Relaxed crystal structures

CaTa2O6 (Pm-3), relaxed in HSE06:
{"group": "Pm-3", "cell": {"a": 7.777}, "sites": [["Ca", "1a", 0, 0, 0], ["Ca", "3c", 0, 0.5, 0.5], ["Ta", "8i", 0.2508, 0.2508, 0.2508], ["O", "12j", 0, 0.2241, 0.2736], ["O", "12k", 0.5, 0.2885, 0.2179]]}

CaCrO4 (I41/amd), relaxed in HSE06:
{"group": "I4_1/amd", "origin": 2, "cell": {"a": 7.26, "c": 6.251}, "sites": [["Ca", "4a", 0, 0.75, 0.125], ["Cr", "4b", 0, 0.25, 0.375], ["O", "16h", 0, 0.0724, 0.2169]]}

Ca2YW2O8(AsO4) (I41/a), relaxed in HSE06:
{"group": "I4_1/a", "origin": 2, "cell": {"a": 5.144, "c": 34.102}, "sites": [["Ca", "8e", 0, 0.25, 0.4594], ["Y", "4a", 0, 0.25, 0.125], ["W", "8e", 0, 0.25, 0.2986], ["As", "4b", 0, 0.25, 0.625], ["O", "16f", 0.1318, 0.0104, 0.2674], ["O", "16f", 0.1593, 0.4733, 0.0712], ["O", "16f", 0.1883, 0.0464, 0.5979]]}

CaV2O6 (C2/m), relaxed in HSE06:
{"group": "C2/m", "cell": {"a": 10.697, "b": 3.632, "c": 7.14, "beta": 100.89}, "sites": [["Ca", "2a", 0, 0, 0], ["V", "4i", 0.2529, 0, 0.6761], ["O", "4i", 0.1262, 0, 0.7657], ["O", "4i", 0.2374, 0, 0.3969], ["O", "4i", 0.3801, 0, 0.8508]]}
